Relaxed structures from a DFT study of CH2CH adsorbed on Mo(111)

They can include metastable forms and reference structures, such as a clean host or a free molecule. Learned potentials proposed many of the starting structures, and made any amorphous part.

A slab (C2H3Mo84), relaxed in rev-vdW-DF2 with the first 42 atoms held:
89
Lattice="11.7814 0 0 -5.8907 10.203 0 0 0 25" pbc="T T F"
Mo 9.257 0.486 6
Mo 1.683 1.943 6
Mo 5.891 3.401 6
Mo -1.683 4.859 6
Mo 2.525 6.316 6
Mo 6.732 7.774 6
Mo -0.841 9.231 6
Mo 6.732 0.972 6.909
Mo -0.841 2.429 6.909
Mo 3.366 3.887 6.909
Mo 7.574 5.344 6.909
Mo 0 6.802 6.909
Mo 4.208 8.26 6.909
Mo -3.366 9.717 6.909
Mo 0 0 7.818
Mo 4.208 1.458 7.818
Mo 8.415 2.915 7.818
Mo 0.842 4.373 7.818
Mo 5.049 5.83 7.818
Mo -2.525 7.288 7.818
Mo 1.683 8.745 7.818
Mo 9.257 0.486 8.727
Mo 1.683 1.943 8.727
Mo 5.891 3.401 8.727
Mo -1.683 4.859 8.727
Mo 2.525 6.316 8.727
Mo 6.732 7.774 8.727
Mo -0.841 9.231 8.727
Mo 6.732 0.972 9.636
Mo -0.841 2.429 9.636
Mo 3.366 3.887 9.636
Mo 7.574 5.344 9.636
Mo 0 6.802 9.636
Mo 4.208 8.26 9.636
Mo -3.366 9.717 9.636
Mo 0 0 10.545
Mo 4.208 1.458 10.545
Mo 8.415 2.915 10.545
Mo 0.842 4.373 10.545
Mo 5.049 5.83 10.545
Mo -2.525 7.288 10.545
Mo 1.683 8.745 10.545
Mo 9.255 0.488 11.462
Mo 1.679 1.942 11.465
Mo 5.893 3.4 11.463
Mo -1.685 4.862 11.469
Mo 2.525 6.314 11.466
Mo 6.731 7.775 11.469
Mo -0.844 9.229 11.466
Mo 6.724 0.974 12.395
Mo -0.843 2.421 12.394
Mo 3.368 3.869 12.4
Mo 7.575 5.346 12.399
Mo -0.002 6.795 12.395
Mo 4.207 8.257 12.402
Mo -3.373 9.709 12.352
Mo 4.192 1.433 13.293
Mo 8.413 2.917 13.293
Mo 0.836 4.371 13.296
Mo 5.036 5.827 13.294
Mo -2.541 7.316 13.309
Mo 1.684 8.745 13.293
Mo -5.886 10.197 13.305
Mo 1.685 1.93 14.234
Mo -0.83 9.242 14.23
Mo 9.249 0.48 14.261
Mo 5.887 3.407 14.266
Mo -1.695 4.867 14.288
Mo 2.517 6.305 14.28
Mo 6.707 7.775 14.265
Mo 6.71 0.979 15.022
Mo -0.845 2.415 15.025
Mo 3.369 3.844 15.03
Mo 7.567 5.36 15.024
Mo -0.008 6.816 15.022
Mo 4.2 8.263 15.032
Mo -3.391 9.722 15.1
Mo 8.398 2.911 15.741
Mo 0.825 4.367 15.735
Mo 5.041 5.808 15.74
Mo 1.682 8.73 15.744
Mo 11.736 0.027 15.815
Mo -2.499 7.248 15.767
Mo 4.2 1.442 15.85
C 3.18 0.093 17.151
C -4.137 10.116 17.285
H 1.158 0.878 17.373
H -2.082 9.627 17.767
H -4.505 9.336 17.972

A slab (C2H3Mo84), relaxed in rev-vdW-DF2 with the first 42 atoms held:
89
Lattice="11.7814 0 0 -5.8907 10.203 0 0 0 25" pbc="T T F"
Mo 9.257 0.486 6
Mo 1.683 1.943 6
Mo 5.891 3.401 6
Mo -1.683 4.859 6
Mo 2.525 6.316 6
Mo 6.732 7.774 6
Mo -0.841 9.231 6
Mo 6.732 0.972 6.909
Mo -0.841 2.429 6.909
Mo 3.366 3.887 6.909
Mo 7.574 5.344 6.909
Mo 0 6.802 6.909
Mo 4.208 8.26 6.909
Mo -3.366 9.717 6.909
Mo 0 0 7.818
Mo 4.208 1.458 7.818
Mo 8.415 2.915 7.818
Mo 0.842 4.373 7.818
Mo 5.049 5.83 7.818
Mo -2.525 7.288 7.818
Mo 1.683 8.745 7.818
Mo 9.257 0.486 8.727
Mo 1.683 1.943 8.727
Mo 5.891 3.401 8.727
Mo -1.683 4.859 8.727
Mo 2.525 6.316 8.727
Mo 6.732 7.774 8.727
Mo -0.841 9.231 8.727
Mo 6.732 0.972 9.636
Mo -0.841 2.429 9.636
Mo 3.366 3.887 9.636
Mo 7.574 5.344 9.636
Mo 0 6.802 9.636
Mo 4.208 8.26 9.636
Mo -3.366 9.717 9.636
Mo 0 0 10.545
Mo 4.208 1.458 10.545
Mo 8.415 2.915 10.545
Mo 0.842 4.373 10.545
Mo 5.049 5.83 10.545
Mo -2.525 7.288 10.545
Mo 1.683 8.745 10.545
Mo 9.264 0.48 11.465
Mo 1.685 1.939 11.466
Mo 5.894 3.404 11.459
Mo -1.686 4.865 11.467
Mo 2.526 6.318 11.466
Mo 6.734 7.777 11.48
Mo -0.848 9.225 11.46
Mo 6.733 0.963 12.387
Mo -0.84 2.426 12.395
Mo 3.362 3.882 12.388
Mo 7.574 5.345 12.404
Mo 0.004 6.797 12.393
Mo 4.21 8.253 12.413
Mo -3.372 9.708 12.407
Mo 4.209 1.459 13.28
Mo 8.419 2.905 13.281
Mo 0.831 4.372 13.288
Mo 5.049 5.829 13.292
Mo -2.543 7.291 13.31
Mo 1.675 8.747 13.287
Mo -5.882 10.195 13.304
Mo 9.254 0.501 14.276
Mo 1.665 1.966 14.283
Mo 5.877 3.388 14.271
Mo -1.675 4.877 14.29
Mo 2.53 6.306 14.284
Mo -0.847 9.207 14.269
Mo 6.711 7.747 14.384
Mo 6.724 0.962 15.008
Mo -0.852 2.437 15.028
Mo 3.359 3.875 15.018
Mo 7.601 5.249 15.019
Mo 0.005 6.789 15.03
Mo 4.095 8.261 15.053
Mo -3.305 9.807 15.052
Mo 0.839 4.374 15.748
Mo 0.038 0.029 15.761
Mo 4.234 1.482 15.758
Mo 8.415 2.893 15.756
Mo 5.075 5.75 15.751
Mo -2.536 7.231 15.777
Mo 1.647 8.763 15.761
C -4.456 8.465 16.403
C 5.932 7.901 16.538
H 5.111 8.664 16.941
H 5.895 7.108 17.345
H -3.829 8.135 17.294

A slab (C2H3Mo84), relaxed in rev-vdW-DF2 with the first 42 atoms held:
89
Lattice="11.7814 0 0 -5.8907 10.203 0 0 0 25" pbc="T T F"
Mo 9.257 0.486 6
Mo 1.683 1.943 6
Mo 5.891 3.401 6
Mo -1.683 4.859 6
Mo 2.525 6.316 6
Mo 6.732 7.774 6
Mo -0.841 9.231 6
Mo 6.732 0.972 6.909
Mo -0.841 2.429 6.909
Mo 3.366 3.887 6.909
Mo 7.574 5.344 6.909
Mo 0 6.802 6.909
Mo 4.208 8.26 6.909
Mo -3.366 9.717 6.909
Mo 0 0 7.818
Mo 4.208 1.458 7.818
Mo 8.415 2.915 7.818
Mo 0.842 4.373 7.818
Mo 5.049 5.83 7.818
Mo -2.525 7.288 7.818
Mo 1.683 8.745 7.818
Mo 9.257 0.486 8.727
Mo 1.683 1.943 8.727
Mo 5.891 3.401 8.727
Mo -1.683 4.859 8.727
Mo 2.525 6.316 8.727
Mo 6.732 7.774 8.727
Mo -0.841 9.231 8.727
Mo 6.732 0.972 9.636
Mo -0.841 2.429 9.636
Mo 3.366 3.887 9.636
Mo 7.574 5.344 9.636
Mo 0 6.802 9.636
Mo 4.208 8.26 9.636
Mo -3.366 9.717 9.636
Mo 0 0 10.545
Mo 4.208 1.458 10.545
Mo 8.415 2.915 10.545
Mo 0.842 4.373 10.545
Mo 5.049 5.83 10.545
Mo -2.525 7.288 10.545
Mo 1.683 8.745 10.545
Mo 9.253 0.487 11.466
Mo 1.682 1.947 11.467
Mo 5.889 3.398 11.47
Mo -1.685 4.855 11.464
Mo 2.529 6.321 11.465
Mo 6.734 7.771 11.467
Mo -0.84 9.232 11.465
Mo -3.368 9.7 12.342
Mo 6.723 0.971 12.408
Mo -0.849 2.418 12.389
Mo 3.37 3.883 12.389
Mo 7.568 5.34 12.402
Mo 0.001 6.799 12.396
Mo 4.214 8.265 12.41
Mo 4.187 1.435 13.305
Mo 8.408 2.909 13.296
Mo 0.833 4.378 13.288
Mo 5.037 5.832 13.298
Mo -2.529 7.287 13.289
Mo 1.689 8.754 13.301
Mo -5.868 10.197 13.29
Mo 1.664 1.948 14.189
Mo 9.272 0.478 14.285
Mo 5.872 3.385 14.288
Mo -1.699 4.86 14.281
Mo 2.516 6.326 14.278
Mo 6.711 7.792 14.28
Mo -0.831 9.234 14.264
Mo 6.702 0.984 15.041
Mo -0.84 2.413 15.021
Mo 3.352 3.87 15.014
Mo 7.553 5.35 15.021
Mo 0.002 6.808 15.02
Mo 4.217 8.286 15.049
Mo -3.358 9.665 15.045
Mo 8.4 2.907 15.743
Mo 0.828 4.388 15.733
Mo 5.039 5.818 15.743
Mo 1.691 8.754 15.749
Mo 4.101 1.448 15.8
Mo -2.501 7.229 15.752
Mo -0.004 0.082 15.867
C 2.156 0.472 16.893
H 2.419 1.563 17.105
C 1.202 0.033 17.83
H -4.873 9.16 17.962
H 0.88 0.667 18.665

A slab (C2H3Mo84), relaxed in rev-vdW-DF2 with the first 42 atoms held:
89
Lattice="11.7814 0 0 -5.8907 10.203 0 0 0 25" pbc="T T F"
Mo 9.257 0.486 6
Mo 1.683 1.943 6
Mo 5.891 3.401 6
Mo -1.683 4.859 6
Mo 2.525 6.316 6
Mo 6.732 7.774 6
Mo -0.841 9.231 6
Mo 6.732 0.972 6.909
Mo -0.841 2.429 6.909
Mo 3.366 3.887 6.909
Mo 7.574 5.344 6.909
Mo 0 6.802 6.909
Mo 4.208 8.26 6.909
Mo -3.366 9.717 6.909
Mo 0 0 7.818
Mo 4.208 1.458 7.818
Mo 8.415 2.915 7.818
Mo 0.842 4.373 7.818
Mo 5.049 5.83 7.818
Mo -2.525 7.288 7.818
Mo 1.683 8.745 7.818
Mo 9.257 0.486 8.727
Mo 1.683 1.943 8.727
Mo 5.891 3.401 8.727
Mo -1.683 4.859 8.727
Mo 2.525 6.316 8.727
Mo 6.732 7.774 8.727
Mo -0.841 9.231 8.727
Mo 6.732 0.972 9.636
Mo -0.841 2.429 9.636
Mo 3.366 3.887 9.636
Mo 7.574 5.344 9.636
Mo 0 6.802 9.636
Mo 4.208 8.26 9.636
Mo -3.366 9.717 9.636
Mo 0 0 10.545
Mo 4.208 1.458 10.545
Mo 8.415 2.915 10.545
Mo 0.842 4.373 10.545
Mo 5.049 5.83 10.545
Mo -2.525 7.288 10.545
Mo 1.683 8.745 10.545
Mo 9.259 0.484 11.47
Mo 1.676 1.943 11.469
Mo 5.89 3.4 11.45
Mo -1.683 4.86 11.463
Mo 2.524 6.322 11.469
Mo 6.733 7.775 11.466
Mo -0.836 9.231 11.467
Mo 6.742 0.96 12.383
Mo -0.848 2.427 12.414
Mo 3.357 3.886 12.376
Mo 7.586 5.349 12.372
Mo 0.001 6.803 12.399
Mo 4.204 8.251 12.414
Mo -3.367 9.712 12.404
Mo 4.205 1.448 13.28
Mo 8.418 2.918 13.298
Mo 0.836 4.369 13.296
Mo 5.057 5.833 13.296
Mo -2.538 7.283 13.298
Mo 1.678 8.764 13.312
Mo 5.882 10.198 13.307
Mo 5.877 3.386 14.106
Mo 9.262 0.479 14.282
Mo 1.675 1.933 14.279
Mo -1.682 4.851 14.27
Mo 2.52 6.332 14.283
Mo 6.699 7.758 14.271
Mo -0.848 9.238 14.287
Mo -0.853 2.429 15.047
Mo 3.376 3.897 14.993
Mo -0.007 6.799 15.022
Mo -3.375 9.714 15.03
Mo 6.731 1.006 15.081
Mo 7.562 5.332 15.058
Mo 4.2 8.237 15.056
Mo 4.218 1.492 15.748
Mo 0.838 4.376 15.742
Mo -2.502 7.32 15.749
Mo 8.265 2.941 15.803
Mo 5.128 5.651 15.809
Mo 1.688 8.731 15.764
Mo 5.889 10.196 15.754
C 6.741 4.288 16.872
H 5.266 2.683 17.09
C 6.394 2.832 17.102
H 7.172 4.74 17.789
H 6.721 2.433 18.079

A slab (C2H3Mo84), relaxed in rev-vdW-DF2 with the first 42 atoms held:
89
Lattice="11.7814 0 0 -5.8907 10.203 0 0 0 25" pbc="T T F"
Mo 9.257 0.486 6
Mo 1.683 1.943 6
Mo 5.891 3.401 6
Mo -1.683 4.859 6
Mo 2.525 6.316 6
Mo 6.732 7.774 6
Mo -0.841 9.231 6
Mo 6.732 0.972 6.909
Mo -0.841 2.429 6.909
Mo 3.366 3.887 6.909
Mo 7.574 5.344 6.909
Mo 0 6.802 6.909
Mo 4.208 8.26 6.909
Mo -3.366 9.717 6.909
Mo 0 0 7.818
Mo 4.208 1.458 7.818
Mo 8.415 2.915 7.818
Mo 0.842 4.373 7.818
Mo 5.049 5.83 7.818
Mo -2.525 7.288 7.818
Mo 1.683 8.745 7.818
Mo 9.257 0.486 8.727
Mo 1.683 1.943 8.727
Mo 5.891 3.401 8.727
Mo -1.683 4.859 8.727
Mo 2.525 6.316 8.727
Mo 6.732 7.774 8.727
Mo -0.841 9.231 8.727
Mo 6.732 0.972 9.636
Mo -0.841 2.429 9.636
Mo 3.366 3.887 9.636
Mo 7.574 5.344 9.636
Mo 0 6.802 9.636
Mo 4.208 8.26 9.636
Mo -3.366 9.717 9.636
Mo 0 0 10.545
Mo 4.208 1.458 10.545
Mo 8.415 2.915 10.545
Mo 0.842 4.373 10.545
Mo 5.049 5.83 10.545
Mo -2.525 7.288 10.545
Mo 1.683 8.745 10.545
Mo 9.254 0.488 11.47
Mo 1.68 1.941 11.465
Mo 5.887 3.398 11.462
Mo -1.688 4.857 11.462
Mo 2.527 6.317 11.466
Mo 6.732 7.771 11.466
Mo -0.841 9.235 11.462
Mo 6.736 0.966 12.394
Mo -0.845 2.423 12.402
Mo 3.362 3.877 12.391
Mo 7.574 5.339 12.397
Mo 0 6.802 12.395
Mo 4.202 8.258 12.399
Mo -3.369 9.71 12.401
Mo 4.21 1.451 13.299
Mo 8.406 2.907 13.298
Mo 0.83 4.372 13.286
Mo 5.054 5.819 13.292
Mo -2.532 7.29 13.29
Mo 1.676 8.756 13.296
Mo 5.885 10.198 13.298
Mo 5.869 3.4 14.244
Mo 9.263 0.482 14.3
Mo 1.664 1.922 14.275
Mo -1.669 4.848 14.266
Mo 2.532 6.322 14.29
Mo 6.701 7.755 14.281
Mo -0.855 9.24 14.281
Mo -0.848 2.419 15.039
Mo 3.292 3.873 15.011
Mo -0.005 6.803 15.014
Mo 4.189 8.257 15.036
Mo -3.383 9.714 15.03
Mo 6.721 0.931 15.082
Mo 7.641 5.374 15.053
Mo 4.192 1.483 15.768
Mo 8.374 2.939 15.761
Mo 0.821 4.378 15.75
Mo 5.006 5.765 15.756
Mo -2.502 7.303 15.752
Mo 1.68 8.72 15.763
Mo 5.885 10.191 15.754
C 6.426 3.968 16.365
C 6.264 2.5 16.817
H 6.069 4.644 17.218
H 5.231 2.408 17.311
H 6.894 2.231 17.705
